Relaxed surfaces of LaInO3 (Pnma)

Miller indices refer to the conventional cell with roughly a = 5.9 Å, b = 8.2 Å, c = 5.7 Å. A slab's termination, or an adsorbate's site, needn't be the most stable one. Unless it was free, the lattice is the bulk crystal's, which may come from another functional.

A (121) slab (12 In, 12 La and 36 O atoms), relaxed in RPBE:
60
Lattice="8.3923 0 0 -0.3307 11.9037 0 0 0 24.1558" pbc="T T F"
O 1.233 11.668 7.993
O 6.106 3.496 8.098
O 1.808 5.371 8.229
O 6.304 9.441 8.18
O 4.207 7.052 8.466
La 4.176 4.652 8.783
O 4.381 0.784 9.026
La 8.18 4.569 9.032
In 2.212 1.356 9.105
In 2.147 7.276 9.12
La -0.03 10.282 9.146
La 4.382 10.373 9.113
In 6.327 1.691 9.178
In 6.145 7.595 9.236
O 0.133 2.223 9.359
O -0.085 7.425 9.576
O 2.301 9.326 9.805
O 5.982 5.589 10.136
O 6.565 11.654 10.14
O 2.954 3.137 10.232
O 5.391 8.837 10.889
O 1.938 0.395 11.078
O 2.448 6.409 11.107
O 6.1 2.523 11.207
O 0.099 4.435 11.424
La 0.046 1.737 11.792
O -0.062 9.758 11.882
La 4.039 1.648 12.044
In 2.181 4.519 12.078
In 6.377 4.519 12.078
La 0.322 7.391 12.111
In 2.015 10.471 12.078
In 6.212 10.471 12.078
O 4.093 11.184 12.274
La 4.316 7.302 12.363
O 4.263 4.604 12.732
O 6.653 6.515 12.949
O 1.914 2.629 13.049
O 2.424 8.644 13.078
O 7.363 0.202 13.266
O 1.408 5.901 13.924
O 6.772 3.45 14.02
O 5.858 9.288 14.016
O 1.73 11.616 14.35
O 4.446 1.613 14.58
O 4.228 6.815 14.797
In 6.609 1.444 14.92
In 2.215 1.763 15.036
In 6.427 7.348 14.978
La 8.041 10.569 15.042
La 4.061 10.66 15.01
La 4.574 4.469 15.124
In 2.149 7.683 15.051
O -0.02 8.254 15.13
La 0.185 4.387 15.373
O 0.154 1.986 15.69
O 2.553 3.667 15.927
O 6.119 11.502 15.975
O 6.648 5.542 16.058
O 2.798 9.275 16.163

A (121) slab with H added as an adsorbate (1 H, 12 In, 12 La and 36 O atoms), relaxed in RPBE with the first 36 atoms held:
61
Lattice="8.3923 0 0 -0.3307 11.9037 0 0 0 24.1558" pbc="T T F"
O 1.233 11.668 6.743
O 6.106 3.496 6.848
O 6.304 9.441 6.93
O 1.808 5.371 6.979
O 4.207 7.052 7.216
La 4.176 4.652 7.533
O 4.381 0.784 7.776
La 8.18 4.569 7.782
In 2.212 1.356 7.855
In 6.327 1.691 7.928
In 2.147 7.276 7.87
La -0.03 10.282 7.896
La 4.382 10.373 7.863
In 6.145 7.595 7.986
O 0.133 2.223 8.109
O -0.085 7.425 8.326
O 2.301 9.326 8.555
O 5.982 5.589 8.886
O 6.565 11.654 8.89
O 2.954 3.137 8.982
O 5.391 8.837 9.639
O 1.938 0.395 9.828
O 2.448 6.409 9.857
O 6.1 2.523 9.957
O 0.099 4.435 10.174
La 0.046 1.737 10.542
O -0.062 9.758 10.632
La 4.039 1.648 10.794
In 2.181 4.519 10.828
In 6.377 4.519 10.828
In 2.015 10.471 10.828
In 6.212 10.471 10.828
La 0.322 7.391 10.861
O 4.093 11.184 11.024
La 4.316 7.302 11.113
O 4.263 4.604 11.482
O 6.638 6.531 11.727
O 1.929 2.595 11.81
O 2.454 8.677 11.948
O 7.364 0.214 12.041
O 1.377 5.829 12.594
O 6.752 3.455 12.786
O 5.887 9.355 12.759
O 1.749 11.557 13.169
O 4.453 1.479 13.325
O 4.237 6.869 13.621
La 4.138 10.767 13.64
In 6.631 1.477 13.694
In 2.222 1.742 13.799
In 6.45 7.339 13.782
In 2.128 7.587 13.847
La 8.006 10.571 13.767
La 4.59 4.492 13.888
O 0.005 8.25 13.955
La 0.201 4.382 14.125
O 0.17 1.979 14.472
O 2.591 3.649 14.681
O 6.08 11.508 14.729
O 6.65 5.491 14.844
O 2.804 9.312 15.139
H 3.109 8.968 15.995

A (121) slab with H added as an adsorbate (1 H, 12 In, 12 La and 36 O atoms), relaxed in RPBE with the first 36 atoms held:
61
Lattice="8.3923 0 0 -0.3307 11.9037 0 0 0 24.1558" pbc="T T F"
O 1.233 11.668 6.743
O 6.106 3.496 6.848
O 6.304 9.441 6.93
O 1.808 5.371 6.979
O 4.207 7.052 7.216
La 4.176 4.652 7.533
O 4.381 0.784 7.776
La 8.18 4.569 7.782
In 2.212 1.356 7.855
In 6.327 1.691 7.928
In 2.147 7.276 7.87
La -0.03 10.282 7.896
La 4.382 10.373 7.863
In 6.145 7.595 7.986
O 0.133 2.223 8.109
O -0.085 7.425 8.326
O 2.301 9.326 8.555
O 5.982 5.589 8.886
O 6.565 11.654 8.89
O 2.954 3.137 8.982
O 5.391 8.837 9.639
O 1.938 0.395 9.828
O 2.448 6.409 9.857
O 6.1 2.523 9.957
O 0.099 4.435 10.174
La 0.046 1.737 10.542
O -0.062 9.758 10.632
La 4.039 1.648 10.794
In 2.181 4.519 10.828
In 6.377 4.519 10.828
In 2.015 10.471 10.828
In 6.212 10.471 10.828
La 0.322 7.391 10.861
O 4.093 11.184 11.024
La 4.316 7.302 11.113
O 4.263 4.604 11.482
O 6.647 6.546 11.721
O 1.901 2.615 11.843
O 2.411 8.628 11.911
O 7.348 0.212 12.043
O 1.307 5.947 12.739
O 6.798 3.438 12.759
O 5.9 9.297 12.764
O 4.439 1.709 13.311
O 1.782 11.494 13.261
In 6.57 1.472 13.687
O 4.385 6.837 13.709
La 4.083 10.572 13.747
In 2.24 1.703 13.819
In 6.581 7.279 13.771
La 7.936 10.694 13.841
La 4.623 4.345 13.897
In 1.879 7.702 13.87
La 0.226 4.279 14.167
O -0.081 8.405 14.236
H 4.107 7.596 14.353
O 0.166 1.845 14.466
O 2.582 3.65 14.7
O 6.708 5.435 14.831
O 5.988 11.535 14.751
O 3.262 8.806 14.925
